Relaxed structures from a DFT study of these cases:
- Al in place of one Mo atom 1.2 Å below the Si-terminated hexagonal MoSi2(10-11) surface
- Al in place of one Mo atom 1.7 Å below the Si-terminated hexagonal MoSi2(10-11) surface
- Al in place of one Mo atom 2.4 Å below the Si-terminated hexagonal MoSi2(10-11) surface
- Al in place of one Mo atom 4.6 Å below the Si-terminated hexagonal MoSi2(10-11) surface

They can include metastable forms, forms that only their symmetry keeps from distorting, and reference structures, such as a clean host or a free molecule. Many lattices were held, and may come from another functional. Learned potentials proposed many of the starting structures, and made any amorphous part.

A slab (18 Mo and 40 Si atoms), relaxed in rev-vdW-DF2 with the first 18 atoms held:
58
Lattice="8.0505 0 0 -2.6412 8.8361 0 0 0 23.8" pbc="T T F"
Si 4.406 2.539 5.5
Si 6.859 3.272 5.518
Si 3.085 6.957 5.5
Si 5.538 7.69 5.518
Si 1.932 0.578 6.096
Si 0.611 4.996 6.096
Mo 4.406 0.114 6.648
Si 6.879 0.835 6.639
Mo 3.085 4.532 6.648
Si 5.559 5.253 6.639
Mo 0.622 2.592 7.217
Mo -0.699 7.01 7.217
Si 3.085 2.107 7.795
Mo 5.548 2.862 7.786
Si 1.764 6.525 7.795
Mo 4.228 7.28 7.786
Si 0.632 0.189 8.338
Si -0.689 4.607 8.338
Si 5.498 0.478 8.894
Si 1.748 4.174 8.873
Si 4.178 4.896 8.894
Si 0.428 8.592 8.873
Si 7.31 2.183 9.499
Si 5.99 6.601 9.499
Mo 1.731 1.719 10.073
Si 4.205 2.442 10.05
Mo 0.41 6.137 10.073
Si 2.884 6.86 10.05
Mo 5.979 4.209 10.604
Mo 4.659 8.627 10.604
Mo 4.183 0.044 11.19
Si 0.401 3.707 11.215
Mo 2.862 4.462 11.19
Si -0.92 8.125 11.215
Si 5.963 1.776 11.738
Si 4.642 6.194 11.738
Si 0.348 1.347 12.326
Si -0.973 5.765 12.326
Si 2.811 2.095 12.391
Si 1.491 6.513 12.391
Si 4.603 3.824 13.024
Si 3.283 8.242 13.024
Mo 7.056 3.316 13.373
Mo 5.735 7.734 13.373
Si 1.478 4.057 13.536
Si 0.158 8.475 13.536
Mo 4.621 1.37 14.071
Mo 3.3 5.788 14.071
Mo 1.431 1.644 14.544
Mo 0.11 6.062 14.544
Si 7.088 0.929 14.785
Si 5.767 5.347 14.785
Si 3.242 3.353 15.172
Si 1.921 7.771 15.172
Si 5.83 3.063 15.74
Si 0.137 3.611 15.747
Si 4.51 7.481 15.74
Si -1.183 8.029 15.747

A slab (1 Al, 17 Mo and 40 Si atoms), relaxed in rev-vdW-DF2 with the first 18 atoms held:
58
Lattice="8.0505 0 0 -2.6412 8.8361 0 0 0 23.8" pbc="T T F"
Si 4.406 2.539 5.5
Si 6.859 3.272 5.518
Si 3.085 6.957 5.5
Si 5.538 7.69 5.518
Si 1.932 0.578 6.096
Si 0.611 4.996 6.096
Mo 4.406 0.114 6.648
Si 6.879 0.835 6.639
Mo 3.085 4.532 6.648
Si 5.559 5.253 6.639
Mo 0.622 2.592 7.217
Mo -0.699 7.01 7.217
Si 3.085 2.107 7.795
Mo 5.548 2.862 7.786
Si 1.764 6.525 7.795
Mo 4.228 7.28 7.786
Si 0.632 0.189 8.338
Si -0.689 4.607 8.338
Si 5.507 0.482 8.889
Si 1.745 4.173 8.882
Si 4.181 4.895 8.895
Si 0.434 8.592 8.861
Si 7.318 2.188 9.505
Si 5.993 6.597 9.487
Si 4.211 2.445 10.047
Si 2.889 6.865 10.036
Mo 1.73 1.727 10.086
Mo 0.412 6.132 10.063
Mo 5.982 4.212 10.624
Mo 4.672 8.634 10.598
Mo 4.19 0.046 11.164
Si 0.39 3.704 11.239
Mo 2.862 4.468 11.223
Si -0.921 8.126 11.171
Si 5.973 1.798 11.74
Si 4.667 6.203 11.73
Si -0.947 5.768 12.309
Si 0.361 1.316 12.39
Si 2.845 2.138 12.373
Si 1.523 6.498 12.36
Si 3.289 8.248 12.984
Si 4.611 3.836 13.071
Mo -2.28 7.767 13.33
Si 0.187 8.446 13.424
Mo -0.975 3.304 13.461
Si 1.52 4.057 13.585
Mo 4.596 1.355 14.019
Mo 3.343 5.864 14.065
Mo 0.118 6.12 14.519
Si 7.108 0.983 14.629
Si 5.747 5.439 14.762
Al 1.929 1.59 15.045
Si 1.899 7.852 15.175
Si 3.197 3.702 15.507
Si 5.536 2.929 15.735
Si 4.529 7.666 15.742
Si -1.173 7.976 15.765
Si -0.555 4.123 16.021

A slab (1 Al, 17 Mo and 40 Si atoms), relaxed in rev-vdW-DF2 with the first 18 atoms held:
58
Lattice="8.0505 0 0 -2.6412 8.8361 0 0 0 23.8" pbc="T T F"
Si 4.406 2.539 5.5
Si 6.859 3.272 5.518
Si 3.085 6.957 5.5
Si 5.538 7.69 5.518
Si 1.932 0.578 6.096
Si 0.611 4.996 6.096
Mo 4.406 0.114 6.648
Si 6.879 0.835 6.639
Mo 3.085 4.532 6.648
Si 5.559 5.253 6.639
Mo 0.622 2.592 7.217
Mo -0.699 7.01 7.217
Si 3.085 2.107 7.795
Mo 5.548 2.862 7.786
Si 1.764 6.525 7.795
Mo 4.228 7.28 7.786
Si 0.632 0.189 8.338
Si -0.689 4.607 8.338
Si 5.505 0.48 8.891
Si 1.745 4.175 8.875
Si 4.18 4.9 8.893
Si 0.434 8.59 8.871
Si 7.319 2.184 9.5
Si 5.991 6.601 9.493
Si 2.892 6.864 10.045
Mo 1.734 1.723 10.084
Si 4.205 2.44 10.053
Mo 0.409 6.136 10.065
Mo 5.983 4.214 10.604
Mo 4.674 8.632 10.599
Mo 4.196 0.039 11.188
Si 0.39 3.706 11.217
Mo 2.866 4.467 11.199
Si -0.92 8.13 11.19
Si 5.983 1.785 11.706
Si 4.669 6.211 11.75
Si -0.954 5.765 12.322
Si 0.368 1.319 12.409
Si 2.816 2.136 12.409
Si 1.52 6.483 12.375
Si 4.622 3.835 12.997
Si 3.278 8.236 12.997
Mo 7.036 3.291 13.395
Mo -2.281 7.776 13.353
Si 1.518 4.015 13.526
Si 0.171 8.433 13.471
Mo 4.55 1.368 14.08
Mo 3.354 5.83 14.089
Mo 0.146 6.032 14.532
Si 7.078 0.999 14.609
Si 5.799 5.304 14.84
Si 1.903 7.794 15.188
Al 1.968 1.45 15.338
Si 3.516 3.531 15.304
Si 4.546 7.642 15.718
Si 5.908 2.967 15.786
Si 0.243 3.501 15.77
Si -1.15 7.782 15.821

A slab (1 Al, 17 Mo and 40 Si atoms), relaxed in rev-vdW-DF2 with the first 18 atoms held:
58
Lattice="8.0505 0 0 -2.6412 8.8361 0 0 0 23.8" pbc="T T F"
Si 4.406 2.539 5.5
Si 6.859 3.272 5.518
Si 3.085 6.957 5.5
Si 5.538 7.69 5.518
Si 1.932 0.578 6.096
Si 0.611 4.996 6.096
Mo 4.406 0.114 6.648
Si 6.879 0.835 6.639
Mo 3.085 4.532 6.648
Si 5.559 5.253 6.639
Mo 0.622 2.592 7.217
Mo -0.699 7.01 7.217
Si 3.085 2.107 7.795
Mo 5.548 2.862 7.786
Si 1.764 6.525 7.795
Mo 4.228 7.28 7.786
Si 0.632 0.189 8.338
Si -0.689 4.607 8.338
Si 5.498 0.48 8.89
Si 1.752 4.17 8.877
Si 4.18 4.905 8.893
Si 0.427 8.591 8.876
Si 7.309 2.181 9.497
Si 5.984 6.6 9.511
Mo 1.734 1.72 10.072
Si 4.21 2.438 10.051
Mo 0.415 6.138 10.071
Si 2.888 6.858 10.051
Mo 5.976 4.207 10.583
Mo 4.656 8.634 10.614
Mo 4.185 0.043 11.193
Si 0.389 3.717 11.205
Mo 2.851 4.486 11.214
Si -0.912 8.114 11.217
Si 5.947 1.787 11.743
Si 4.653 6.187 11.755
Si 0.337 1.369 12.31
Si -0.964 5.758 12.33
Si 2.804 2.099 12.375
Si 1.564 6.437 12.419
Si 3.296 8.186 13.022
Si 4.507 3.88 13.128
Mo 7.035 3.348 13.355
Mo -2.29 7.728 13.383
Si 1.504 4.092 13.536
Si 0.146 8.482 13.527
Mo 4.642 1.387 14.043
Mo 1.39 1.67 14.545
Mo 0.176 6.065 14.58
Si 7.084 0.91 14.72
Si 5.771 5.462 14.8
Si 1.917 7.916 15.168
Si 3.266 3.107 15.408
Si 5.782 3.173 15.723
Si 0.098 3.593 15.713
Al 2.573 5.447 15.712
Si 4.453 7.287 15.773
Si -1.282 8.12 15.781

A slab (1 Al, 17 Mo and 40 Si atoms), relaxed in rev-vdW-DF2 with the first 18 atoms held:
58
Lattice="8.0505 0 0 -2.6412 8.8361 0 0 0 23.8" pbc="T T F"
Si 4.406 2.539 5.5
Si 6.859 3.272 5.518
Si 3.085 6.957 5.5
Si 5.538 7.69 5.518
Si 1.932 0.578 6.096
Si 0.611 4.996 6.096
Mo 4.406 0.114 6.648
Si 6.879 0.835 6.639
Mo 3.085 4.532 6.648
Si 5.559 5.253 6.639
Mo 0.622 2.592 7.217
Mo -0.699 7.01 7.217
Si 3.085 2.107 7.795
Mo 5.548 2.862 7.786
Si 1.764 6.525 7.795
Mo 4.228 7.28 7.786
Si 0.632 0.189 8.338
Si -0.689 4.607 8.338
Si 5.5 0.471 8.891
Si 1.753 4.182 8.853
Si 4.197 4.883 8.893
Si 0.429 8.593 8.863
Si 7.299 2.177 9.497
Si 5.986 6.611 9.511
Si 4.204 2.442 10.041
Si 2.896 6.86 10.04
Mo 1.72 1.715 10.075
Mo 0.401 6.133 10.069
Mo 4.655 8.628 10.627
Mo 5.986 4.207 10.715
Si 0.445 3.707 11.138
Mo 4.191 0.031 11.177
Mo 2.87 4.467 11.159
Si -0.912 8.145 11.206
Si 5.928 1.761 11.783
Si 4.653 6.193 11.76
Si 0.377 1.317 12.34
Si -0.945 5.863 12.317
Si 2.825 2.073 12.364
Si 1.533 6.519 12.377
Si 4.578 3.804 12.956
Si 3.313 8.256 13.014
Al -0.873 3.403 13.358
Mo -2.283 7.744 13.395
Si 1.597 4.081 13.521
Si 0.199 8.475 13.518
Mo 4.653 1.381 14.017
Mo 3.36 5.792 14.024
Mo 1.467 1.647 14.529
Mo 0.17 6.045 14.511
Si 7.145 0.793 14.888
Si 5.779 5.565 15.043
Si 3.284 3.354 15.192
Si 1.971 7.748 15.163
Si 5.887 3.114 15.566
Si 0.227 3.61 15.671
Si -1.107 8.026 15.747
Si 4.497 7.446 15.855

A slab (1 Al, 17 Mo and 40 Si atoms), relaxed in rev-vdW-DF2 with the first 18 atoms held:
58
Lattice="8.0505 0 0 -2.6412 8.8361 0 0 0 23.8" pbc="T T F"
Si 4.406 2.539 5.5
Si 6.859 3.272 5.518
Si 3.085 6.957 5.5
Si 5.538 7.69 5.518
Si 1.932 0.578 6.096
Si 0.611 4.996 6.096
Mo 4.406 0.114 6.648
Si 6.879 0.835 6.639
Mo 3.085 4.532 6.648
Si 5.559 5.253 6.639
Mo 0.622 2.592 7.217
Mo -0.699 7.01 7.217
Si 3.085 2.107 7.795
Mo 5.548 2.862 7.786
Si 1.764 6.525 7.795
Mo 4.228 7.28 7.786
Si 0.632 0.189 8.338
Si -0.689 4.607 8.338
Si 5.503 0.462 8.889
Si 1.73 4.149 8.861
Si 4.212 4.925 8.872
Si 0.429 8.608 8.856
Si 7.31 2.169 9.495
Si 6.023 6.613 9.501
Si 4.25 2.398 10.014
Si 2.89 6.888 10.027
Mo 1.758 1.77 10.065
Mo 0.42 6.106 10.121
Mo 5.935 4.201 10.638
Mo 4.682 8.639 10.618
Mo 4.176 0.053 11.184
Si 0.34 3.734 11.19
Al 2.837 4.484 11.233
Si -0.911 8.125 11.241
Si 5.972 1.792 11.753
Si 4.656 6.224 11.771
Si 0.358 1.359 12.335
Si 2.792 2.085 12.402
Si -0.969 5.773 12.366
Si 1.453 6.598 12.435
Si 4.682 3.861 13.037
Si 3.298 8.267 13.027
Mo -0.952 3.339 13.377
Mo -2.31 7.762 13.397
Si 1.48 4.079 13.629
Si 0.173 8.51 13.574
Mo 4.642 1.413 14.034
Mo 3.335 5.817 14.001
Mo 1.453 1.675 14.553
Mo 0.143 6.106 14.575
Si 7.102 0.934 14.794
Si 5.789 5.405 14.866
Si 3.291 3.352 15.175
Si 1.971 7.817 15.194
Si 5.85 3.095 15.737
Si 0.154 3.654 15.77
Si 4.49 7.474 15.764
Si -1.189 8.048 15.774
